Relaxed structures: P-62m Pd2Si(10-10) on P63/mmc Ru(0001)

2 cells of Pd2Si(10-10) on 7 of Ru(0001), with [0001] along [5-4-10]; the film is strained by +2.3% and −4.3% in the plane and +1.7% along its normal. The learned potential PET-MAD placed the film on the substrate, for up to three pairs of terminations. DFT then relaxed up to 6 Å on each side of the interface, with the rest of the substrate held and the rest of the film rigid, and the same atoms of each slab alone.

The interface (36 Pd, 42 Ru and 18 Si atoms), relaxed in r2SCAN+rVV10:
96
Lattice="-1.3496 7.0126 0 -5.3983 -4.6751 0 0 0 43.2" pbc="T T F"
Ru -5.397 -3.118 7.586
Ru -4.048 -0.78 7.586
Ru -1.349 -0.78 7.586
Ru -5.397 1.557 7.586
Ru -2.698 1.557 7.586
Ru -4.048 3.895 7.586
Ru -1.349 3.895 7.586
Ru -5.398 -1.558 9.638
Ru -2.699 -1.558 9.638
Ru -4.049 0.779 9.638
Ru -1.349 0.78 9.638
Ru -5.398 3.117 9.638
Ru -2.699 3.117 9.638
Ru -1.349 5.455 9.638
Ru -5.399 -3.118 11.789
Ru -4.049 -0.78 11.789
Ru -1.35 -0.78 11.789
Ru -5.399 1.557 11.789
Ru -2.7 1.557 11.789
Ru -4.049 3.895 11.789
Ru -1.35 3.895 11.789
Ru -5.401 -1.553 13.936
Ru -2.704 -1.558 13.939
Ru -4.047 0.783 13.933
Ru -1.357 0.782 13.942
Ru -5.395 3.113 13.945
Ru -2.7 3.12 13.94
Ru -1.345 5.453 13.945
Ru -5.385 -3.117 16.043
Ru -4.048 -0.773 16.044
Ru -1.346 -0.791 16.039
Ru -5.392 1.554 16.075
Ru -2.715 1.582 16.056
Ru -4.041 3.897 16.057
Ru -1.351 3.892 16.07
Ru -1.355 0.776 18.046
Ru -5.321 -1.585 18.091
Ru -2.721 -1.576 18.126
Ru -4.032 0.778 18.12
Ru -5.413 3.121 18.133
Ru -2.7 3.122 18.176
Ru -1.345 5.511 18.158
Si -2.228 1.732 20.206
Pd -0.237 0.297 20.33
Pd -1.029 3.879 20.315
Si -2.922 5.312 20.282
Pd -3.903 -2.134 20.585
Pd -4.531 1.379 20.682
Pd -2.554 -0.087 22.072
Si -4.917 -0.528 22.22
Pd -3.224 3.474 22.189
Si -5.56 3.009 22.268
Pd -0.801 2.07 22.352
Pd -1.461 5.605 22.416
Pd -3.738 -2.085 23.711
Pd -4.39 1.382 23.71
Si -2.164 1.817 24.212
Si -2.854 5.316 24.226
Pd -5.373 -4.235 24.542
Pd -6.066 -0.751 24.532
Pd -3.092 -0.168 25.705
Pd -3.767 3.338 25.705
Si -4.516 -2.263 26.024
Si -5.19 1.244 26.024
Pd -1.389 1.978 26.438
Pd -2.063 5.484 26.438
Pd -4.839 -4.15 27.935
Pd -3.101 -1.993 27.938
Pd -5.514 -0.644 27.935
Si -1.841 0.071 27.939
Pd -3.776 1.513 27.938
Si -2.516 3.577 27.939
Pd -1.384 1.977 29.436
Pd -2.059 5.483 29.436
Si -4.515 -2.262 29.853
Si -5.19 1.244 29.853
Pd -3.088 -0.168 30.171
Pd -3.763 3.339 30.171
Pd -5.417 -4.254 31.34
Pd -6.092 -0.747 31.34
Si -2.192 1.827 31.66
Si -2.867 5.334 31.66
Pd -3.754 -2.116 32.136
Pd -4.429 1.391 32.136
Pd -0.784 2.09 33.5
Pd -1.459 5.596 33.5
Si -4.929 -0.524 33.667
Pd -2.569 -0.072 33.737
Si -5.604 2.982 33.667
Pd -3.244 3.434 33.737
Pd -3.889 -2.143 35.166
Pd -4.564 1.364 35.166
Si -2.257 1.806 35.428
Si -2.932 5.312 35.428
Pd -0.391 0.346 35.646
Pd -1.066 3.852 35.646

The strained slab of P-62m Pd2Si(10-10) alone (36 Pd and 18 Si atoms), relaxed in r2SCAN+rVV10:
54
Lattice="-1.3496 7.0126 0 -5.3983 -4.6751 0 0 0 28.8" pbc="T T F"
Pd -0.405 0.351 6.691
Pd -1.08 3.857 6.691
Si -2.275 1.81 6.905
Si -2.95 5.316 6.905
Pd -3.891 -2.142 7.156
Pd -4.566 1.364 7.156
Si -4.932 -0.524 8.645
Pd -2.561 -0.067 8.564
Si -5.607 2.983 8.645
Pd -3.236 3.439 8.564
Pd -0.794 2.09 8.84
Pd -1.469 5.597 8.84
Pd -3.723 -2.109 10.177
Pd -4.397 1.398 10.177
Si -2.17 1.824 10.693
Si -2.845 5.33 10.693
Pd -5.373 -4.245 10.988
Pd -6.048 -0.739 10.988
Pd -3.071 -0.166 12.168
Pd -3.746 3.34 12.168
Si -4.495 -2.261 12.487
Si -5.17 1.246 12.487
Pd -1.368 1.98 12.901
Pd -2.043 5.486 12.901
Pd -4.818 -4.148 14.398
Pd -3.08 -1.991 14.401
Pd -5.493 -0.642 14.398
Si -1.821 0.073 14.402
Pd -3.755 1.515 14.401
Si -2.495 3.579 14.402
Pd -1.363 1.979 15.899
Pd -2.038 5.485 15.899
Si -4.494 -2.26 16.316
Si -5.169 1.246 16.316
Pd -3.067 -0.166 16.634
Pd -3.742 3.341 16.634
Pd -5.396 -4.252 17.803
Pd -6.071 -0.745 17.803
Si -2.171 1.829 18.122
Si -2.846 5.336 18.122
Pd -3.733 -2.114 18.599
Pd -4.408 1.393 18.599
Pd -0.763 2.091 19.963
Pd -1.438 5.598 19.963
Si -4.908 -0.522 20.13
Si -5.583 2.984 20.13
Pd -2.548 -0.07 20.2
Pd -3.223 3.436 20.2
Pd -3.868 -2.141 21.63
Pd -4.543 1.366 21.63
Si -2.236 1.808 21.891
Si -2.911 5.314 21.891
Pd -0.371 0.348 22.109
Pd -1.045 3.854 22.109

The interface (36 Pd, 42 Ru and 18 Si atoms), relaxed in r2SCAN+rVV10:
96
Lattice="-1.3496 7.0126 0 -5.3983 -4.6751 0 0 0 43.2" pbc="T T F"
Ru -5.397 -3.118 7.517
Ru -4.048 -0.78 7.517
Ru -1.349 -0.78 7.517
Ru -5.397 1.557 7.517
Ru -2.698 1.557 7.517
Ru -4.048 3.895 7.517
Ru -1.349 3.895 7.517
Ru -5.398 -1.558 9.57
Ru -2.699 -1.558 9.57
Ru -4.049 0.779 9.57
Ru -1.349 0.78 9.57
Ru -5.398 3.117 9.57
Ru -2.699 3.117 9.57
Ru -1.349 5.455 9.57
Ru -5.399 -3.118 11.721
Ru -4.049 -0.78 11.721
Ru -1.35 -0.78 11.721
Ru -5.399 1.557 11.721
Ru -2.7 1.557 11.721
Ru -4.049 3.895 11.721
Ru -1.35 3.895 11.721
Ru -5.398 -1.557 13.867
Ru -2.708 -1.557 13.88
Ru -4.056 0.774 13.871
Ru -1.356 0.774 13.86
Ru -5.406 3.121 13.874
Ru -2.708 3.12 13.865
Ru -1.367 5.458 13.858
Ru -1.367 3.913 15.95
Ru -5.41 -3.104 15.992
Ru -4.048 -0.796 16.026
Ru -1.37 -0.773 16.008
Ru -5.421 1.543 15.97
Ru -2.707 1.563 15.965
Ru -4.059 3.895 16.001
Ru -5.464 -1.528 18.039
Ru -4.044 0.788 18.027
Ru -1.35 0.81 18.02
Ru -5.428 3.068 18.043
Ru -2.686 3.095 18.041
Ru -1.392 5.432 18.039
Ru -2.697 -1.567 18.185
Si -3.96 3.103 20.089
Si -3.621 -0.431 20.16
Pd -4.677 -2.637 20.312
Pd -5.43 1.201 20.3
Pd -1.174 -0.037 20.487
Pd -1.595 3.556 20.526
Pd -3.059 1.467 21.716
Pd -3.738 4.93 21.718
Si -0.76 1.811 22.149
Si -1.46 5.429 22.179
Pd -4.751 -0.688 22.442
Pd -5.335 2.827 22.613
Pd -1.745 -0.122 23.675
Pd -2.439 3.39 23.69
Si -3.186 -2.2 23.995
Si -3.852 1.277 23.996
Pd -5.46 -2.631 24.421
Pd -6.123 0.84 24.434
Pd -4.189 -0.593 25.904
Si -0.517 0.122 25.907
Pd -2.452 1.563 25.907
Pd -4.864 2.913 25.904
Si -1.192 3.628 25.907
Pd -3.127 5.07 25.907
Pd -5.458 -2.648 27.405
Pd -6.133 0.858 27.405
Si -3.191 -2.212 27.822
Si -3.865 1.295 27.822
Pd -1.764 -0.117 28.14
Pd -2.439 3.389 28.14
Pd -4.804 -0.702 29.366
Pd -5.479 2.805 29.366
Si -0.83 1.879 29.685
Si -1.504 5.385 29.685
Pd -2.426 -2.062 30.099
Pd -3.101 1.444 30.099
Pd -1.134 0.002 31.521
Pd -1.809 3.508 31.521
Pd -4.814 -2.522 31.616
Si -3.555 -0.461 31.569
Pd -5.489 0.984 31.616
Si -4.23 3.046 31.569
Pd -2.377 -2.054 33.013
Pd -3.052 1.452 33.013
Si -0.807 1.887 33.539
Si -1.482 5.393 33.539
Pd -4.733 -0.689 33.833
Pd -5.408 2.818 33.833
Pd -1.929 -0.152 35.014
Pd -2.603 3.354 35.014
Si -3.239 -2.22 35.277
Si -3.914 1.287 35.277
Pd -5.534 -2.66 35.726
Pd -6.209 0.846 35.726

The strained slab of P-62m Pd2Si(10-10) alone (36 Pd and 18 Si atoms), relaxed in r2SCAN+rVV10:
54
Lattice="-1.3496 7.0126 0 -5.3983 -4.6751 0 0 0 28.8" pbc="T T F"
Pd -4.66 -2.495 6.603
Pd -5.335 1.012 6.603
Si -3.439 -0.444 6.737
Si -4.114 3.063 6.737
Pd -1.044 0.019 7.055
Pd -1.718 3.525 7.055
Pd -2.403 -2.061 8.184
Pd -3.078 1.445 8.184
Si -0.74 1.895 8.534
Si -1.414 5.402 8.534
Pd -4.731 -0.692 8.912
Pd -5.405 2.814 8.912
Pd -1.821 -0.131 10.155
Pd -2.496 3.375 10.155
Si -3.216 -2.219 10.455
Si -3.891 1.287 10.455
Pd -5.493 -2.658 10.836
Pd -6.168 0.848 10.836
Pd -4.222 -0.599 12.346
Si -0.55 0.116 12.35
Pd -2.484 1.558 12.35
Pd -4.897 2.907 12.346
Si -1.225 3.622 12.35
Pd -3.159 5.064 12.35
Pd -5.491 -2.654 13.848
Pd -6.166 0.852 13.848
Si -3.223 -2.218 14.264
Si -3.898 1.289 14.264
Pd -1.797 -0.123 14.582
Pd -2.471 3.384 14.582
Pd -4.837 -0.708 15.808
Pd -5.512 2.799 15.808
Si -0.862 1.873 16.127
Si -1.537 5.379 16.127
Pd -2.459 -2.068 16.541
Pd -3.134 1.438 16.541
Si -3.588 -0.467 18.012
Pd -1.167 -0.004 17.963
Si -4.263 3.04 18.012
Pd -1.841 3.503 17.963
Pd -4.847 -2.528 18.058
Pd -5.522 0.978 18.058
Pd -2.409 -2.06 19.455
Pd -3.084 1.446 19.455
Si -0.84 1.881 19.981
Si -1.515 5.387 19.981
Pd -4.766 -0.694 20.275
Pd -5.441 2.812 20.275
Pd -1.961 -0.158 21.456
Pd -2.636 3.348 21.456
Si -3.272 -2.226 21.719
Si -3.947 1.281 21.719
Pd -5.566 -2.666 22.168
Pd -6.241 0.84 22.168

The interface (36 Pd, 42 Ru and 18 Si atoms), relaxed in r2SCAN+rVV10:
96
Lattice="-1.3496 7.0126 0 -5.3983 -4.6751 0 0 0 43.2" pbc="T T F"
Ru -5.397 -3.118 7.569
Ru -4.048 -0.78 7.569
Ru -1.349 -0.78 7.569
Ru -5.397 1.557 7.569
Ru -2.698 1.557 7.569
Ru -4.048 3.895 7.569
Ru -1.349 3.895 7.569
Ru -5.398 -1.558 9.621
Ru -2.699 -1.558 9.621
Ru -4.049 0.779 9.621
Ru -1.349 0.78 9.621
Ru -5.398 3.117 9.621
Ru -2.699 3.117 9.621
Ru -1.349 5.455 9.621
Ru -5.399 -3.118 11.772
Ru -4.049 -0.78 11.772
Ru -1.35 -0.78 11.772
Ru -5.399 1.557 11.772
Ru -2.7 1.557 11.772
Ru -4.049 3.895 11.772
Ru -1.35 3.895 11.772
Ru -5.394 -1.562 13.919
Ru -2.699 -1.564 13.909
Ru -4.043 0.782 13.919
Ru -1.343 0.785 13.925
Ru -5.398 3.118 13.918
Ru -2.706 3.116 13.917
Ru -1.345 5.458 13.92
Ru -4.046 -0.774 16.025
Ru -1.357 -0.777 16.028
Ru -5.381 1.569 16.039
Ru -4.051 3.901 16.047
Ru -1.348 3.879 16.017
Ru -5.39 -3.116 16.06
Ru -2.689 1.576 16.052
Ru -1.354 5.423 18.036
Ru -2.705 -1.576 18.106
Ru -5.403 -1.525 18.12
Ru -4.029 0.763 18.106
Ru -1.329 0.758 18.119
Ru -2.699 3.184 18.104
Ru -5.38 3.123 18.162
Si -5.486 1.382 20.055
Si -5.465 -2.856 20.198
Pd -2.566 1.683 20.291
Pd -2.584 5.916 20.279
Pd -4.165 -0.664 20.443
Pd -4.449 3.64 20.722
Pd -1.694 3.957 22.011
Pd -0.982 0.649 22.236
Si -2.328 -1.523 22.312
Pd -5.295 1.477 22.512
Si -3.032 2.044 22.523
Pd -4.588 -1.989 22.766
Si -5.673 -0.348 24.169
Pd -3.308 0.119 24.173
Pd -4.011 3.549 24.224
Si -5.023 -3.9 24.26
Pd -2.235 5.711 24.257
Pd -1.532 2.299 24.354
Pd -4.54 -1.968 25.751
Pd -5.215 1.538 25.751
Si -2.272 -1.532 26.167
Si -2.947 1.975 26.167
Pd -0.845 0.563 26.485
Pd -1.52 4.069 26.485
Pd -3.886 -0.022 27.712
Pd -4.561 3.485 27.712
Si -5.309 -2.117 28.031
Si -5.984 1.39 28.031
Pd -2.182 2.124 28.445
Pd -2.857 5.63 28.445
Pd -3.895 -1.847 29.945
Si -2.635 0.217 29.945
Pd -0.234 0.671 29.942
Pd -4.57 1.659 29.945
Si -3.31 3.724 29.945
Pd -0.909 4.178 29.942
Pd -2.183 2.119 31.458
Pd -2.857 5.625 31.458
Si -5.301 -2.116 31.838
Si -5.976 1.391 31.838
Pd -3.916 -0.032 32.125
Pd -4.591 3.474 32.125
Pd -0.745 0.576 33.356
Pd -1.42 4.082 33.356
Si -2.158 -1.512 33.757
Si -2.833 1.994 33.757
Pd -4.473 -1.958 34.103
Pd -5.147 1.548 34.103
Pd -3.112 0.122 35.259
Pd -3.787 3.628 35.259
Si -4.85 -3.848 35.557
Si -5.525 -0.342 35.557
Pd -1.331 2.282 35.66
Pd -2.006 5.788 35.66

The strained slab of P-62m Pd2Si(10-10) alone (36 Pd and 18 Si atoms), relaxed in r2SCAN+rVV10:
54
Lattice="-1.3496 7.0126 0 -5.3983 -4.6751 0 0 0 28.8" pbc="T T F"
Pd -1.642 -1.103 6.634
Pd -2.207 1.826 6.63
Si -5.344 -2.286 7.058
Si -6.083 1.553 7.057
Pd -4.317 -0.097 7.178
Pd -4.526 3.498 7.308
Pd -1.526 4.074 8.432
Pd -0.822 0.571 8.672
Si -2.233 -1.566 8.808
Si -2.92 2.034 8.804
Pd -4.493 -1.95 9.294
Pd -5.161 1.55 9.292
Si -5.623 -0.353 10.739
Si -4.989 -3.867 10.788
Pd -3.22 0.107 10.763
Pd -1.525 2.303 10.755
Pd -3.939 3.609 10.802
Pd -2.179 5.714 10.755
Pd -4.512 -1.958 12.25
Pd -5.187 1.548 12.25
Si -2.244 -1.522 12.666
Si -2.919 1.985 12.666
Pd -0.817 0.573 12.985
Pd -1.492 4.079 12.985
Pd -3.858 -0.012 14.211
Pd -4.533 3.495 14.211
Si -5.282 -2.106 14.53
Si -5.956 1.4 14.53
Pd -2.155 2.134 14.944
Pd -2.829 5.64 14.944
Pd -3.867 -1.837 16.444
Si -2.607 0.227 16.444
Pd -0.206 0.681 16.441
Pd -4.542 1.669 16.444
Si -3.282 3.734 16.444
Pd -0.881 4.188 16.441
Pd -2.155 2.129 17.957
Pd -2.83 5.635 17.957
Si -5.273 -2.106 18.337
Si -5.948 1.401 18.337
Pd -3.888 -0.022 18.624
Pd -4.563 3.484 18.624
Pd -0.717 0.586 19.856
Pd -1.392 4.092 19.856
Si -2.13 -1.502 20.256
Si -2.805 2.004 20.256
Pd -4.445 -1.948 20.602
Pd -5.12 1.558 20.602
Pd -3.085 0.132 21.758
Pd -3.759 3.638 21.758
Si -4.823 -3.838 22.056
Si -5.497 -0.332 22.056
Pd -1.303 2.292 22.159
Pd -1.978 5.798 22.159
